Relaxed point defects in AgCSO3F3 (R-3)

Each is one defect in a periodic cell, named by the atoms that it adds and removes. Nearby atoms may have rearranged, and its site needn't be the most stable one. Unless it was free, the lattice is the bulk crystal's, which may come from another functional.

One F vacancy (Ag8C8F23O24S8, charge +1), loosely relaxed in r2SCAN+rVV10:
71
Lattice="-10.2937 0 0 -5.1469 -8.9146 0 -5.1469 -2.9715 10.8461" pbc="T T T"
F -4.416 -4.98 1.148
F -7.143 -2.611 1.099
F -2.064 -2.597 1.147
F -8.941 -1.366 1.099
F -3.84 -1.327 1.131
F -6.962 -0.437 1.142
F -1.85 -0.42 1.149
F -4.635 -7.153 1.193
F -6.41 -5.874 1.172
F -9.769 -7.062 1.32
F -11.558 -5.805 1.298
F -9.576 -4.884 1.299
C -5.154 -6.001 1.626
C -7.694 -1.476 1.568
C -2.583 -1.444 1.596
C -10.303 -5.913 1.748
S -7.722 -1.502 3.412
S -2.608 -1.446 3.437
S -5.145 -5.951 3.465
S -10.314 -5.905 3.598
O -8.454 -2.718 3.742
O -13.56 -9.19 3.775
O -8.437 -9.12 3.789
O -14.024 -5.975 3.811
O -5.821 -4.708 3.796
O -3.338 -2.654 3.788
O -11.497 -1.48 3.809
O -6.318 -1.535 3.796
O -5.875 -7.149 3.851
O -11.036 -7.113 3.973
O -8.907 -5.918 3.979
O -11.001 -4.671 3.96
Ag -10.301 -8.959 5.342
Ag -15.433 -8.923 5.34
Ag -7.72 -7.45 5.428
Ag -12.946 -7.438 5.436
Ag -12.938 -4.446 5.374
Ag -7.692 -4.372 5.386
Ag -5.146 -2.968 5.417
Ag -10.244 -2.916 5.427
O -12.168 -2.712 6.947
O -14.266 -10.358 6.992
O -9.119 -10.367 6.977
O -17.274 -9.181 6.976
O -12.134 -9.153 6.995
O -14.784 -7.178 7.005
O -6.579 -5.901 6.978
O -14.726 -4.733 6.998
O -7.022 -2.688 7.006
O -9.54 -7.229 7.124
O -11.655 -5.978 7.136
O -9.525 -4.772 7.249
S -17.999 -10.395 7.325
S -12.856 -10.368 7.357
S -10.256 -5.987 7.427
S -15.463 -5.939 7.352
C -17.993 -10.407 9.17
C -12.865 -10.365 9.202
C -10.143 -6.383 9.189
C -15.474 -5.926 9.197
F -18.723 -11.434 9.617
F -16.74 -10.516 9.624
F -11.606 -10.48 9.648
F -18.528 -9.256 9.621
F -14.219 -6.059 9.648
F -15.987 -4.772 9.639
F -13.594 -11.394 9.651
F -13.391 -9.218 9.653
F -16.215 -6.947 9.652
F -11.017 -7.101 9.772
F -9.095 -6.139 9.868

One F vacancy (Ag8C8F23O24S8, charge -1), loosely relaxed in r2SCAN+rVV10:
71
Lattice="-10.2937 0 0 -5.1469 -8.9146 0 -5.1469 -2.9715 10.8461" pbc="T T T"
F -9.786 -7.088 1.029
F -11.554 -5.8 1.026
F -9.555 -4.914 1.026
F -4.662 -7.095 1.226
F -6.444 -5.826 1.213
F -4.454 -4.918 1.235
F -2.044 -2.701 1.211
F -7.153 -2.613 1.226
F -3.818 -1.418 1.24
F -8.934 -1.344 1.207
F -1.821 -0.526 1.208
F -6.946 -0.434 1.204
C -10.298 -5.934 1.483
C -5.192 -5.942 1.672
C -2.56 -1.552 1.666
C -7.674 -1.462 1.66
S -10.302 -5.93 3.319
S -5.2 -5.942 3.519
S -2.537 -1.549 3.512
S -7.69 -1.446 3.507
O -11.041 -7.132 3.668
O -8.892 -5.97 3.668
O -10.972 -4.687 3.665
O -8.365 -9.23 3.862
O -13.527 -9.124 3.852
O -5.931 -7.153 3.871
O -14.089 -5.979 3.881
O -5.889 -4.709 3.874
O -3.264 -2.757 3.881
O -8.41 -2.653 3.869
O -11.418 -1.568 3.864
O -6.28 -1.458 3.873
Ag -15.436 -8.921 5.425
Ag -10.291 -8.836 5.388
Ag -12.781 -4.504 5.406
Ag -7.791 -4.519 5.4
Ag -12.792 -7.422 5.475
Ag -7.778 -7.393 5.473
Ag -10.3 -3.061 5.483
Ag -5.145 -2.972 5.486
O -9.607 -7.197 6.925
O -11.695 -5.935 6.939
O -14.28 -10.406 7.01
O -9.131 -10.369 7.016
O -17.29 -9.191 7.021
O -12.142 -9.233 7.029
O -14.729 -7.178 7.02
O -6.52 -5.917 7.024
O -9.561 -4.76 6.952
O -14.681 -4.734 7.009
O -7.042 -2.756 7.021
O -12.187 -2.716 7.037
S -18.018 -10.398 7.382
S -12.873 -10.438 7.378
S -10.293 -5.961 7.44
S -15.406 -5.94 7.377
C -18.025 -10.381 9.223
C -12.88 -10.437 9.22
C -15.405 -5.938 9.218
C -10.433 -5.707 9.353
F -13.617 -11.457 9.675
F -18.761 -11.405 9.681
F -11.624 -10.559 9.681
F -16.768 -10.508 9.672
F -13.399 -9.281 9.659
F -18.544 -9.231 9.674
F -16.15 -6.961 9.665
F -11.059 -6.91 9.724
F -14.154 -6.064 9.677
F -9.112 -5.957 9.743
F -15.927 -4.786 9.667

One interstitial F atom (Ag8C8F25O24S8, charge -1), loosely relaxed in r2SCAN+rVV10:
73
Lattice="-10.2937 0 0 -5.1469 -8.9146 0 -5.1469 -2.9715 10.8461" pbc="T T T"
F -7.485 -2.661 1.05
F -6.246 -5.582 1.053
F -9.37 -5.205 1.064
F -9.999 -7.296 1.202
F -4.748 -7.138 1.218
F -11.477 -5.678 1.201
F -4.133 -5.037 1.2
F -2.014 -2.658 1.217
F -3.809 -1.408 1.185
F -9.011 -1.098 1.162
F -6.881 -0.583 1.197
F -1.83 -0.479 1.2
C -10.272 -6.049 1.613
C -5.062 -5.91 1.615
C -7.794 -1.463 1.592
C -2.556 -1.511 1.653
F -12.827 -7.416 2.766
S -7.828 -1.701 3.435
S -10.06 -5.923 3.458
S -5.287 -5.77 3.455
S -2.58 -1.493 3.496
O -8.619 -5.782 3.595
O -6.115 -4.58 3.58
O -8.421 -3.021 3.581
O -8.479 -9.212 3.834
O -5.939 -7.026 3.809
O -10.838 -4.739 3.806
O -6.423 -1.605 3.817
O -3.24 -2.738 3.854
O -11.472 -1.439 3.874
O -13.813 -9.596 4.018
O -10.515 -7.14 4.086
O -14.295 -5.585 4.086
Ag -12.854 -7.451 4.93
Ag -7.827 -7.394 5.34
Ag -5.15 -3.082 5.328
Ag -10.211 -2.922 5.326
Ag -10.42 -9.052 5.439
Ag -15.459 -8.714 5.435
Ag -12.688 -4.527 5.429
Ag -7.725 -4.456 5.44
O -17.328 -9.171 6.943
O -12.32 -9.119 6.926
O -11.684 -6.1 6.946
O -9.122 -10.432 6.964
O -14.624 -7.072 6.979
O -6.481 -5.917 6.951
O -9.613 -4.803 6.964
O -12.131 -2.699 6.963
O -7.061 -2.647 6.967
O -14.376 -10.434 7.051
O -9.527 -7.244 7.083
O -14.706 -4.624 7.059
S -18.004 -10.404 7.313
S -12.951 -10.362 7.33
S -10.291 -6.035 7.345
S -15.372 -5.884 7.344
C -17.999 -10.388 9.16
C -12.866 -10.337 9.169
C -15.441 -5.935 9.184
C -10.346 -5.944 9.183
F -18.697 -11.433 9.624
F -16.737 -10.468 9.605
F -11.586 -10.344 9.57
F -18.553 -9.251 9.604
F -13.465 -9.23 9.632
F -16.122 -7.018 9.59
F -10.958 -4.814 9.569
F -13.49 -11.414 9.673
F -11.023 -6.996 9.665
F -14.196 -5.992 9.675
F -9.099 -5.959 9.682
F -16.05 -4.833 9.653

One interstitial O atom (Ag8C8F24O25S8, charge -2), loosely relaxed in r2SCAN+rVV10:
73
Lattice="-10.2937 0 0 -5.1469 -8.9146 0 -5.1469 -2.9715 10.8461" pbc="T T T"
F -8.645 -1.747 0.89
F -4.505 -6.851 1.031
F -6.328 -5.648 1.005
F -6.713 -0.743 0.999
F -9.69 -4.875 1.051
F -4.373 -4.672 1.093
F -9.996 -7.04 1.184
F -3.905 -1.493 1.221
F -11.708 -5.686 1.259
F -2.129 -2.757 1.347
F -1.911 -0.584 1.297
F -6.854 -2.881 1.389
C -5.086 -5.738 1.497
C -10.421 -5.846 1.62
C -7.486 -1.687 1.613
C -2.678 -1.593 1.742
O -13.608 -8.921 2.996
S -5.153 -5.786 3.331
S -10.263 -5.79 3.452
S -7.803 -1.27 3.466
O -5.877 -7.013 3.623
O -8.577 -2.59 3.568
S -2.741 -1.507 3.575
O -8.826 -5.85 3.679
O -14.047 -5.795 3.716
O -5.862 -4.582 3.701
O -6.282 -1.357 3.67
O -10.89 -4.543 3.845
O -8.583 -9.18 3.861
O -10.963 -6.98 3.884
O -3.453 -2.712 3.965
O -11.637 -1.509 3.952
O -13.223 -9.819 5.095
Ag -15.354 -8.833 5.057
Ag -12.984 -7.489 5.108
Ag -7.801 -4.163 5.138
Ag -7.711 -7.431 5.278
Ag -12.781 -4.448 5.388
Ag -5.468 -2.754 5.41
Ag -10.737 -8.976 5.536
Ag -9.965 -2.593 5.57
O -14.876 -6.994 6.732
O -9.631 -7.245 6.841
O -6.678 -5.744 6.765
O -9.645 -4.807 6.824
O -14.839 -4.556 6.826
O -9.01 -10.359 6.93
O -17.189 -9.136 6.925
O -11.754 -6.045 6.903
O -12.043 -2.664 6.926
S -15.562 -5.783 7.128
S -10.333 -6.021 7.208
S -17.899 -10.354 7.278
O -7.112 -2.765 7.28
O -14.292 -10.335 7.595
O -12.065 -9.259 7.627
S -12.863 -10.455 7.799
C -15.545 -5.873 8.972
C -17.899 -10.372 9.125
C -10.29 -6.016 9.051
F -16.307 -6.903 9.386
F -14.286 -6.068 9.384
F -10.976 -7.063 9.526
F -9.016 -6.096 9.479
F -10.834 -4.882 9.51
F -16.02 -4.741 9.51
F -18.64 -11.396 9.573
C -12.792 -10.699 9.604
F -16.651 -10.495 9.595
F -18.425 -9.219 9.583
F -11.535 -10.917 10.037
F -8.412 -2.833 9.964
F -13.267 -9.598 10.216

One interstitial Ag atom (Ag9C8F24O24S8, charge +1), loosely relaxed in r2SCAN+rVV10:
73
Lattice="-10.2937 0 0 -5.1469 -8.9146 0 -5.1469 -2.9715 10.8461" pbc="T T T"
F -9.526 -6.899 1.024
F -4.732 -4.803 1.009
F -8.918 -1.703 1.024
F -4.801 -6.981 1.172
F -6.661 -5.826 1.184
F -11.378 -5.748 1.171
F -9.447 -4.715 1.179
F -7.061 -2.853 1.19
F -2.033 -2.655 1.243
F -3.826 -1.399 1.227
F -7.001 -0.664 1.173
F -1.842 -0.476 1.218
C -10.093 -5.817 1.564
C -5.382 -5.831 1.561
C -7.699 -1.745 1.568
C -2.568 -1.505 1.674
Ag -12.883 -7.426 3.385
S -10.05 -5.985 3.4
S -5.243 -5.705 3.395
S -7.87 -1.682 3.402
S -2.572 -1.479 3.519
O -13.877 -9.415 3.589
O -10.656 -7.312 3.601
O -14.084 -5.549 3.581
O -8.649 -5.959 3.758
O -5.966 -4.505 3.753
O -8.544 -2.909 3.765
O -8.396 -9.153 3.868
O -5.768 -6.945 3.937
O -10.858 -4.899 3.925
O -3.305 -2.68 3.896
O -11.457 -1.513 3.888
O -6.531 -1.515 3.936
Ag -15.38 -8.888 5.373
Ag -10.327 -8.874 5.378
Ag -12.877 -4.509 5.371
Ag -7.686 -7.487 5.488
Ag -7.717 -4.466 5.471
Ag -10.369 -2.968 5.485
Ag -5.114 -2.909 5.493
Ag -12.865 -7.425 6.268
O -14.096 -10.408 6.879
O -9.665 -7.003 6.894
O -14.828 -4.876 6.879
O -9.126 -10.288 7.016
O -17.215 -9.234 7.005
O -12.258 -2.752 7.028
O -11.926 -9.334 7.118
O -14.988 -7.293 7.129
O -6.723 -5.949 7.139
O -11.683 -5.654 7.111
O -9.51 -4.567 7.123
O -6.924 -2.85 7.131
S -12.748 -10.512 7.411
S -18.014 -10.392 7.382
S -15.594 -5.989 7.416
S -10.253 -5.779 7.411
C -18.011 -10.378 9.23
C -12.918 -10.447 9.241
C -15.451 -5.871 9.246
C -10.23 -5.935 9.242
F -13.437 -9.254 9.567
F -11.013 -6.972 9.577
F -14.158 -6.024 9.569
F -18.776 -11.378 9.688
F -13.722 -11.426 9.664
F -16.758 -10.533 9.68
F -18.499 -9.209 9.669
F -8.982 -6.149 9.668
F -15.89 -4.681 9.665
F -11.71 -10.579 9.799
F -16.172 -6.846 9.808
F -10.713 -4.815 9.789

F in place of one O atom (Ag8C8F25O23S8, charge +1), loosely relaxed in r2SCAN+rVV10:
72
Lattice="-10.2937 0 0 -5.1469 -8.9146 0 -5.1469 -2.9715 10.8461" pbc="T T T"
F -9.854 -7.218 0.884
F -9.471 -5.059 0.891
F -11.526 -5.803 0.954
F -6.22 -5.849 1.223
F -2.071 -2.577 1.24
F -7.121 -0.602 1.224
F -14.728 -7.11 1.286
C -10.27 -6.03 1.31
F -4.24 -4.928 1.254
F -7.315 -2.777 1.27
F -9.106 -1.519 1.262
F -3.852 -1.31 1.25
F -1.864 -0.398 1.252
C -4.973 -5.957 1.699
C -7.846 -1.625 1.697
C -2.593 -1.428 1.691
S -10.194 -6.087 3.168
F -10.914 -4.708 3.426
S -5.043 -5.926 3.544
S -7.816 -1.561 3.544
S -2.585 -1.448 3.537
O -8.852 -5.946 3.605
O -11.046 -7.109 3.658
O -13.646 -9.233 3.876
O -8.411 -9.127 3.923
O -5.78 -7.132 3.897
O -5.732 -4.683 3.858
O -3.311 -2.663 3.882
O -6.398 -1.578 3.875
O -11.467 -1.484 3.891
O -13.935 -5.946 3.959
O -8.534 -2.764 3.962
Ag -10.376 -8.989 5.371
Ag -7.578 -4.487 5.394
Ag -15.462 -8.886 5.542
Ag -12.951 -7.557 5.5
Ag -7.606 -7.419 5.494
Ag -12.94 -4.32 5.487
Ag -5.171 -2.941 5.539
Ag -10.363 -2.808 5.603
O -11.708 -5.917 6.729
O -9.58 -4.73 6.718
O -9.614 -7.169 6.764
O -7.063 -2.683 7.041
O -9.147 -10.361 7.057
O -17.3 -9.194 7.139
O -12.1 -9.159 7.085
O -14.804 -7.136 7.124
S -10.301 -5.935 7.113
O -6.615 -5.897 7.114
O -14.782 -4.693 7.099
O -12.209 -2.724 7.138
O -14.267 -10.287 7.19
S -18.049 -10.395 7.472
S -12.841 -10.359 7.466
S -15.494 -5.904 7.474
C -10.312 -5.901 8.966
C -18.116 -10.421 9.31
C -12.704 -10.391 9.3
C -15.507 -5.873 9.312
F -11.023 -6.94 9.414
F -9.055 -5.985 9.412
F -10.866 -4.758 9.384
F -18.884 -11.434 9.723
F -11.429 -10.555 9.671
F -16.013 -4.711 9.74
F -13.443 -11.401 9.776
F -16.871 -10.589 9.779
F -18.612 -9.262 9.763
F -13.164 -9.232 9.792
F -16.261 -6.882 9.773
F -14.254 -6.013 9.764

F in place of one C atom (Ag8C7F25O24S8, charge -1), loosely relaxed in r2SCAN+rVV10:
72
Lattice="-10.2937 0 0 -5.1469 -8.9146 0 -5.1469 -2.9715 10.8461" pbc="T T T"
F -7.201 -0.792 0.918
F -1.782 -0.598 1.041
F -4.58 -4.869 1.11
F -3.574 -1.856 1.111
F -9.652 -8.25 1.217
F -11.109 -7.35 1.175
F -4.863 -7.045 1.175
F -12.507 -6.338 1.174
F -6.58 -5.711 1.338
F -7.369 -2.929 1.338
F -11.899 -2.755 1.348
F -9.157 -1.668 1.331
C -5.279 -5.872 1.647
C -7.845 -1.704 1.627
C -2.353 -1.669 1.606
F -9.852 -5.373 2.091
S -7.645 -1.405 3.441
S -2.427 -1.449 3.438
S -5.134 -5.832 3.487
S -10.091 -5.616 3.593
O -8.251 -9.107 3.69
O -13.432 -9.033 3.675
O -6.207 -1.41 3.668
O -10.81 -6.851 3.764
O -14.008 -5.836 3.792
O -11.321 -1.451 3.843
O -5.82 -7.05 3.899
O -5.818 -4.607 3.875
O -3.173 -2.618 3.886
O -10.841 -4.45 4.018
O -8.741 -5.672 4.132
O -8.337 -2.529 4.052
Ag -10.221 -8.78 5.098
Ag -12.737 -7.337 5.246
Ag -15.309 -8.829 5.311
Ag -7.679 -7.399 5.406
Ag -12.874 -4.409 5.393
Ag -5.114 -2.876 5.376
Ag -7.638 -4.266 5.68
Ag -10.252 -2.832 5.664
O -9.166 -10.223 6.846
O -17.27 -9.138 6.878
O -14.648 -7.073 6.912
O -9.623 -7.112 6.909
O -14.184 -10.194 7.006
O -12.078 -8.965 7.017
O -11.717 -5.86 6.982
O -6.497 -5.914 7.048
O -12.276 -2.651 7.011
O -14.712 -4.636 7.069
O -6.914 -2.488 7.076
O -9.587 -4.684 7.188
S -18.07 -10.288 7.283
S -12.779 -10.175 7.401
S -15.37 -5.897 7.37
S -10.318 -5.926 7.379
C -18.102 -10.169 9.123
C -12.863 -10.22 9.244
C -10.368 -6.126 9.21
C -15.34 -6.01 9.21
F -16.842 -10.213 9.534
F -8.398 -9.022 9.469
F -11.122 -7.189 9.53
F -13.487 -11.344 9.593
F -18.796 -11.202 9.625
F -16.015 -7.087 9.619
F -14.07 -6.095 9.638
F -11.618 -10.224 9.747
F -13.528 -9.157 9.704
F -9.121 -6.309 9.662
F -15.904 -4.904 9.719
F -10.891 -5.032 9.773

O in place of one C atom (Ag8C7F24O25S8, charge -2), loosely relaxed in r2SCAN+rVV10:
72
Lattice="-10.2937 0 0 -5.1469 -8.9146 0 -5.1469 -2.9715 10.8461" pbc="T T T"
F -7.271 -0.689 1.131
F -2.017 -2.527 1.165
F -7.207 -9.27 1.32
F -4.739 -7.272 1.269
F -6.59 -6.117 1.271
F -4.67 -5.084 1.273
F -3.935 -1.495 1.302
F -9.297 -4.742 1.438
F -7.187 -2.858 1.353
F -9.122 -1.822 1.358
C -5.339 -6.158 1.727
C -7.84 -1.754 1.729
C -2.657 -1.488 1.716
F -9.421 -7.574 1.926
O -10.932 -6.252 1.925
F -12.279 -5.37 1.956
S -9.887 -5.254 2.96
O -10.477 -3.93 3.217
O -8.488 -5.515 3.384
S -5.304 -6.149 3.574
S -2.604 -1.614 3.556
S -7.703 -1.524 3.554
Ag -10.797 -8.12 3.654
O -13.613 -9.232 3.812
O -3.177 -2.929 3.828
O -6.257 -1.364 3.758
O -14.21 -6.416 3.902
O -5.758 -4.82 3.934
O -11.497 -1.469 3.885
O -8.6 -9.469 4.045
O -6.179 -7.239 3.978
O -8.21 -2.715 4.175
O -10.563 -6.018 4.281
Ag -12.549 -4.9 4.648
Ag -8.379 -7.357 5.057
Ag -10.418 -3.234 5.45
Ag -5.138 -2.882 5.431
Ag -15.448 -8.941 5.483
Ag -7.756 -4.679 5.515
Ag -12.664 -7.572 5.626
O -14.512 -4.836 6.682
O -17.45 -9.11 6.803
O -14.301 -10.569 6.947
O -9.171 -10.466 7.045
O -6.387 -5.919 7.047
O -12.127 -2.626 7.013
O -12.186 -9.355 7.09
O -14.637 -7.238 7.073
O -9.574 -7.216 7.087
O -11.686 -5.968 7.123
O -7.042 -2.874 7.076
O -9.561 -4.771 7.209
S -18.046 -10.344 7.297
S -15.252 -5.931 7.279
S -12.914 -10.568 7.393
S -10.279 -6.013 7.473
C -17.954 -10.179 9.136
C -15.098 -5.699 9.106
C -13.038 -10.594 9.235
C -10.298 -6.09 9.312
F -16.678 -10.13 9.547
F -8.29 -9.06 9.533
F -13.802 -5.709 9.466
F -15.636 -4.521 9.473
F -8.603 -2.746 9.628
F -18.554 -11.238 9.716
F -13.628 -9.478 9.674
F -11.006 -7.158 9.718
F -15.736 -6.687 9.744
F -11.8 -10.676 9.757
F -9.047 -6.192 9.791
F -10.866 -4.98 9.815

O in place of one C atom (Ag8C7F24O25S8, charge -1, atomic moments summing to 0.9 μB), loosely relaxed in r2SCAN+rVV10:
72
Lattice="-10.2937 0 0 -5.1469 -8.9146 0 -5.1469 -2.9715 10.8461" pbc="T T T"
F -11.816 -5.207 1.165
F -4.562 -5.134 1.241
F -2.029 -2.464 1.151
F -7.137 -0.655 1.2
F -4.668 -7.32 1.302
F -6.505 -6.133 1.31
F -7.117 -2.833 1.342
F -9.027 -1.75 1.297
F -4.028 -1.624 1.35
F -7.407 -9.228 1.384
F -9.372 -4.584 1.551
C -5.238 -6.183 1.732
C -7.759 -1.724 1.719
C -2.754 -1.503 1.744
O -10.943 -6.224 1.795
F -9.625 -8.013 2.318
S -10.013 -5.292 2.932
O -10.672 -4.045 3.327
O -8.67 -5.682 3.38
S -5.185 -6.122 3.578
S -2.63 -1.71 3.579
S -7.733 -1.573 3.561
O -13.654 -9.291 3.843
O -3.127 -3.066 3.787
O -11.512 -1.507 3.843
Ag -10.913 -8.187 3.918
O -14.071 -6.319 3.896
O -5.705 -4.809 3.906
O -6.299 -1.413 3.875
O -6.029 -7.226 4.018
O -8.268 -2.802 4.084
O -8.641 -9.65 4.21
O -10.824 -6.161 4.171
Ag -8.276 -7.452 4.995
Ag -12.516 -4.81 5.035
Ag -15.555 -8.976 5.521
Ag -7.663 -4.708 5.459
Ag -10.348 -3.05 5.493
Ag -5.066 -2.894 5.469
Ag -12.93 -7.574 5.713
O -14.585 -4.875 6.718
O -17.527 -9.073 6.831
O -9.65 -7.245 6.926
O -12.219 -2.597 6.939
O -14.277 -10.468 6.993
O -12.133 -9.302 6.997
O -9.578 -4.796 7.003
O -7.045 -2.824 7.021
O -9.249 -10.423 7.129
O -11.726 -5.948 7.072
O -6.484 -5.899 7.128
O -14.762 -7.258 7.184
S -18.114 -10.318 7.314
S -10.295 -6.022 7.346
S -12.867 -10.501 7.364
S -15.35 -5.931 7.361
C -17.925 -10.206 9.146
C -12.903 -10.494 9.212
C -10.237 -6.044 9.193
C -15.162 -5.646 9.175
F -16.629 -10.159 9.489
F -13.857 -5.652 9.497
F -15.685 -4.454 9.507
F -13.613 -11.547 9.643
F -18.54 -9.101 9.597
F -8.969 -6.144 9.614
F -18.488 -11.282 9.726
F -11.653 -10.58 9.693
F -13.47 -9.367 9.655
F -10.936 -7.093 9.653
F -10.775 -4.915 9.678
F -15.79 -6.609 9.853

O in place of one S atom (Ag8C8F24O25S7, charge +2), loosely relaxed in r2SCAN+rVV10:
72
Lattice="-10.2937 0 0 -5.1469 -8.9146 0 -5.1469 -2.9715 10.8461" pbc="T T T"
F -2.046 -2.696 0.987
F -3.801 -1.393 1.113
F -1.794 -0.525 1.09
F -4.745 -7.202 1.223
F -6.533 -5.943 1.197
F -4.548 -5.025 1.217
F -11.96 -9.175 1.33
F -7.002 -2.442 1.286
F -8.791 -1.186 1.271
F -11.374 -5.954 1.428
F -9.457 -4.921 1.538
C -2.533 -1.562 1.5
C -5.281 -6.055 1.645
C -7.542 -1.305 1.725
F -9.566 -7.067 1.935
C -10.187 -5.913 1.995
S -2.49 -1.65 3.342
S -5.283 -6.027 3.504
O -10.403 -5.694 3.466
S -7.589 -1.374 3.581
O -11.049 -4.558 3.672
O -3.203 -2.885 3.669
O -11.362 -1.711 3.679
O -8.301 -9.363 3.817
O -6.034 -7.213 3.92
O -14.166 -6.087 3.869
O -5.937 -4.773 3.866
O -8.27 -2.623 3.892
O -13.478 -9.094 3.983
O -6.192 -1.343 4.024
O -8.652 -5.71 4.51
O -11.301 -7.254 4.556
Ag -15.48 -9.111 5.2
Ag -12.758 -4.6 5.212
Ag -5.015 -3.093 5.227
Ag -10.233 -3.156 5.319
Ag -10.274 -8.711 5.414
Ag -7.897 -7.353 5.358
Ag -12.94 -7.352 5.622
Ag -7.735 -4.354 5.608
O -9.247 -10.228 6.629
O -17.426 -9.016 6.626
O -12.283 -2.546 6.715
O -14.75 -7.22 6.811
O -14.327 -10.522 6.888
O -6.484 -5.88 6.948
O -14.592 -4.773 6.855
O -7.001 -2.721 6.86
O -12.266 -9.204 6.999
S -18.127 -10.242 7.053
O -9.666 -7.112 7.131
O -11.773 -5.858 7.143
O -9.641 -4.662 7.186
S -12.93 -10.466 7.298
S -15.355 -5.948 7.253
S -10.361 -5.884 7.524
C -18.157 -10.15 8.914
C -15.263 -5.997 9.114
C -12.942 -10.584 9.155
F -16.898 -10.203 9.35
F -8.439 -9.013 9.299
F -18.845 -11.196 9.37
C -10.377 -5.918 9.373
F -15.969 -7.048 9.54
F -13.993 -6.12 9.498
F -8.499 -2.738 9.527
F -11.678 -10.695 9.571
F -15.781 -4.866 9.594
F -13.493 -9.477 9.66
F -11.14 -6.932 9.789
F -9.123 -6.088 9.798
F -10.865 -4.761 9.825

Ag in place of one F atom (Ag9C8F23O24S8, charge +1, atomic moments summing to 0.8 μB), loosely relaxed in r2SCAN+rVV10:
72
Lattice="-10.2937 0 0 -5.1469 -8.9146 0 -5.1469 -2.9715 10.8461" pbc="T T T"
F -6.966 -0.594 1.038
F -4.668 -7.096 1.144
F -9.823 -7.025 1.137
F -4.51 -4.915 1.128
F -8.979 -1.442 1.126
F -6.477 -5.867 1.19
F -11.602 -5.755 1.226
F -9.611 -4.848 1.222
F -7.23 -2.756 1.15
F -2.098 -2.517 1.179
F -7.07 -9.252 1.292
F -3.898 -1.279 1.276
C -5.206 -5.958 1.603
C -10.336 -5.891 1.641
C -7.726 -1.584 1.565
C -2.625 -1.403 1.696
S -5.141 -5.954 3.442
S -7.698 -1.51 3.41
S -10.297 -5.971 3.482
S -2.593 -1.495 3.538
O -13.536 -9.183 3.726
O -10.989 -7.208 3.809
O -5.839 -7.172 3.831
O -14.017 -5.953 3.77
O -8.885 -5.975 3.827
O -5.837 -4.73 3.816
O -8.422 -2.706 3.814
O -6.288 -1.521 3.761
O -11.005 -4.765 3.901
O -3.29 -2.728 3.87
O -11.469 -1.514 3.871
O -8.424 -9.198 3.966
Ag -12.869 -7.458 5.329
Ag -10.34 -8.962 5.425
Ag -15.366 -8.945 5.374
Ag -7.641 -7.439 5.426
Ag -12.855 -4.478 5.423
Ag -7.695 -4.48 5.352
Ag -10.302 -3.001 5.386
Ag -5.171 -3.018 5.427
O -14.289 -10.534 7.034
O -9.023 -10.483 6.962
O -17.188 -9.282 7.036
O -12.192 -9.269 6.98
O -14.662 -7.211 6.97
O -11.588 -6.098 6.959
O -6.457 -5.943 6.966
O -14.604 -4.769 7.033
O -9.52 -4.814 6.988
O -9.436 -7.261 7.065
O -7.006 -2.801 7.051
S -12.869 -10.493 7.375
S -10.196 -6.057 7.365
S -15.349 -5.984 7.351
O -12.093 -2.792 7.365
S -17.963 -10.423 7.468
C -12.886 -10.45 9.218
C -15.367 -6.04 9.193
C -10.263 -5.905 9.195
Ag -10.859 -3.753 9.193
C -18.14 -10.236 9.295
F -13.431 -9.311 9.647
F -8.272 -9.026 9.628
F -16.077 -7.102 9.597
F -13.634 -11.492 9.68
F -11.646 -10.572 9.692
F -11.129 -6.75 9.746
F -14.11 -6.142 9.65
F -15.925 -4.92 9.669
F -18.963 -11.175 9.767
F -9.059 -6.027 9.758
F -16.904 -10.434 9.858

Ag in place of one O atom (Ag9C8F24O23S8, charge +1), loosely relaxed in r2SCAN+rVV10:
72
Lattice="-10.2937 0 0 -5.1469 -8.9146 0 -5.1469 -2.9715 10.8461" pbc="T T T"
F -11.38 -6.128 1.036
F -9.389 -5.231 1.043
F -3.945 -1.246 1.003
F -6.249 -5.853 1.134
F -2.205 -2.573 1.057
F -1.922 -0.405 1.094
F -4.27 -4.923 1.209
F -9.111 -1.492 1.198
F -7.138 -0.542 1.172
F -9.611 -7.402 1.279
F -14.752 -7.102 1.274
F -7.303 -2.72 1.272
C -2.715 -1.402 1.489
C -10.146 -6.214 1.554
C -5.018 -5.944 1.648
C -7.851 -1.563 1.655
S -2.765 -1.44 3.332
S -10.277 -5.912 3.4
Ag -11 -3.694 3.441
S -5.119 -5.88 3.489
S -7.879 -1.467 3.499
O -3.571 -2.597 3.665
O -11.628 -1.617 3.689
O -13.709 -9.129 3.788
O -8.421 -9.072 3.754
O -5.841 -4.651 3.781
O -5.832 -7.091 3.864
O -11.12 -7.032 3.863
O -8.874 -6.002 3.857
O -14.012 -5.861 3.914
O -8.641 -2.654 3.912
O -6.486 -1.5 3.905
Ag -15.526 -8.945 5.324
Ag -10.336 -8.844 5.279
Ag -12.935 -4.457 5.445
Ag -7.684 -4.44 5.368
Ag -12.932 -7.468 5.507
Ag -7.717 -7.384 5.476
Ag -5.19 -2.954 5.475
Ag -10.128 -2.853 6.019
O -9.167 -10.303 6.93
O -17.268 -9.217 6.945
O -14.829 -7.128 6.948
O -11.649 -5.873 6.923
O -12.279 -2.733 6.91
O -9.612 -7.226 7.01
O -7.086 -2.589 6.954
O -11.983 -9.069 7.092
O -6.62 -5.868 7.062
O -9.464 -4.798 7.059
O -14.777 -4.686 7.066
O -14.196 -10.073 7.178
S -18.062 -10.384 7.301
S -12.768 -10.24 7.439
S -10.266 -5.981 7.364
S -15.496 -5.913 7.389
C -18.029 -10.434 9.146
C -15.45 -5.991 9.232
C -10.345 -5.993 9.208
C -12.673 -10.363 9.271
F -16.762 -10.604 9.544
F -18.774 -11.456 9.576
F -18.51 -9.285 9.629
F -11.087 -7.023 9.625
F -14.182 -6.137 9.64
F -10.891 -4.846 9.635
F -13.449 -11.382 9.667
F -11.412 -10.582 9.656
F -16.177 -7.029 9.665
F -9.103 -6.106 9.693
F -15.953 -4.856 9.735
F -13.122 -9.225 9.812
